Relaxed structures from a DFT study of hexafluorobutadiene adsorbed on bare Si0.5Ge0.5(100), with buckled dimers (p(2×2))

They can include metastable forms and reference structures, such as a clean host or a free molecule. Learned potentials proposed many of the starting structures, and made any amorphous part.

A slab (C4F6Ge28H16Si28), relaxed in r2SCAN+rVV10 with the first 32 atoms held:
82
Lattice="11.0667 0 0 0 11.0667 0 0 0 31" pbc="T T F"
H 3.598 0.842 5.015
H 9.121 0.841 5.006
H 4.704 1.916 5.021
H 10.257 1.954 5.036
H 0.807 3.582 5.037
H 6.372 3.599 5.017
H 1.93 4.685 5.029
H 7.483 4.721 5.046
H 9.133 6.326 5.044
H 3.584 6.371 5
H 4.724 7.489 5.036
H 10.237 7.505 5.044
H 0.831 9.102 5.049
H 6.342 9.119 5.042
H 1.928 10.234 5.017
H 7.467 10.225 5.018
Ge 2.767 0 5.959
Ge 8.3 0 5.959
Si 0 2.767 5.959
Ge 5.533 2.767 5.959
Ge 2.767 5.533 5.959
Si 8.3 5.533 5.959
Si 0 8.3 5.959
Si 5.533 8.3 5.959
Si 1.383 1.383 7.343
Ge 6.917 1.383 7.343
Si 4.15 4.15 7.343
Ge 9.683 4.15 7.343
Si 1.383 6.917 7.343
Si 6.917 6.917 7.343
Ge 4.15 9.683 7.343
Ge 9.683 9.683 7.343
Si 2.717 2.814 8.672
Si 0.038 5.527 8.707
Ge 5.542 5.528 8.716
Ge 2.768 8.261 8.738
Si 8.239 8.324 8.692
Si 5.545 11.053 8.72
Ge 0.008 0.031 8.763
Ge 8.344 2.724 8.785
Ge 4.109 1.399 9.987
Si 6.959 4.167 10.045
Ge 9.643 6.925 9.988
Si 1.353 4.131 10.128
Si 1.422 9.687 10.052
Si 9.717 1.369 10.23
Ge 4.186 6.912 10.221
Ge 6.89 9.678 10.195
Ge 5.588 2.765 11.359
Si 8.284 5.545 11.374
Ge 11.066 8.326 11.396
Si 2.808 11.017 11.363
Si 0.017 2.766 11.559
Ge 2.714 5.506 11.592
Si 5.53 8.297 11.667
Ge 8.344 11.057 11.67
Si 1.407 1.258 12.785
Ge 4.18 4.086 12.943
Ge 9.588 4.16 12.895
Si 7.043 6.905 12.886
Si 4.034 9.697 12.898
Ge 6.921 1.521 12.98
Ge 1.415 7.044 13.009
Si 9.649 9.51 13.001
Si 6.291 4.847 13.686
Si 10.367 6.259 13.673
Si 0.666 10.282 13.665
Si 5.046 0.441 14
Ge 3.292 2.085 14.017
Ge 8.68 7.826 14.51
Ge 2.402 8.782 14.531
Ge 7.907 3.231 14.561
C 5.358 0.243 15.919
C 3.014 2.385 15.995
F 6.604 10.766 16.103
F 2.35 3.554 16.217
F 2.213 1.378 16.482
F 4.464 10.411 16.468
C 5.309 1.528 16.713
C 4.316 2.43 16.747
F 6.363 1.737 17.499
F 4.459 3.489 17.546

A slab (C4F6Ge28H16Si28), relaxed in r2SCAN+rVV10 with the first 32 atoms held:
82
Lattice="11.0667 0 0 0 11.0667 0 0 0 31" pbc="T T F"
H 3.598 0.842 5.015
H 9.121 0.841 5.006
H 4.704 1.916 5.021
H 10.257 1.954 5.036
H 0.807 3.582 5.037
H 6.372 3.599 5.017
H 1.93 4.685 5.029
H 7.483 4.721 5.046
H 9.133 6.326 5.044
H 3.584 6.371 5
H 4.724 7.489 5.036
H 10.237 7.505 5.044
H 0.831 9.102 5.049
H 6.342 9.119 5.042
H 1.928 10.234 5.017
H 7.467 10.225 5.018
Ge 2.767 0 5.959
Ge 8.3 0 5.959
Si 0 2.767 5.959
Ge 5.533 2.767 5.959
Ge 2.767 5.533 5.959
Si 8.3 5.533 5.959
Si 0 8.3 5.959
Si 5.533 8.3 5.959
Si 1.383 1.383 7.343
Ge 6.917 1.383 7.343
Si 4.15 4.15 7.343
Ge 9.683 4.15 7.343
Si 1.383 6.917 7.343
Si 6.917 6.917 7.343
Ge 4.15 9.683 7.343
Ge 9.683 9.683 7.343
Si 2.727 2.81 8.659
Si 0.044 5.519 8.701
Ge 5.52 5.561 8.722
Ge 2.767 8.264 8.749
Si 8.242 8.306 8.686
Si 5.55 11.038 8.714
Ge 0.022 0.021 8.779
Ge 8.329 2.742 8.784
Ge 4.087 1.357 9.964
Si 6.917 4.177 10.036
Ge 9.643 6.904 9.988
Si 1.397 4.156 10.107
Si 1.438 9.677 10.095
Si 9.71 1.388 10.209
Ge 6.879 9.637 10.179
Ge 4.183 6.95 10.269
Ge 5.467 2.816 11.304
Si 8.203 5.588 11.376
Ge 11.038 8.314 11.416
Si 2.814 11.027 11.421
Si 0.094 2.736 11.487
Ge 2.752 5.495 11.63
Ge 8.352 11.012 11.596
Si 5.528 8.344 11.752
Si 1.5 1.353 12.809
Ge 6.757 1.353 12.799
Ge 9.825 4.306 12.759
Ge 4.117 3.97 12.977
Si 7.026 6.912 12.97
Ge 1.475 7.084 13.035
Si 9.656 9.544 13
Si 4.082 9.815 13.014
Ge 7.742 3.417 13.512
Si 0.66 10.405 13.604
Si 10.388 6.426 13.7
Si 6.018 5.023 14.043
Si 4.876 0.697 14.163
Ge 3.001 2.322 14.481
Ge 2.353 8.894 14.517
Ge 8.655 7.908 14.555
F 7.655 2.93 15.848
F 7.021 0.341 15.96
C 5.706 0.72 15.988
C 6.054 4.658 16.023
C 6.367 3.202 16.236
C 5.572 2.15 16.491
F 4.867 4.974 16.599
F 7.025 5.426 16.614
F 5.066 10.956 16.857
F 4.395 2.37 17.066
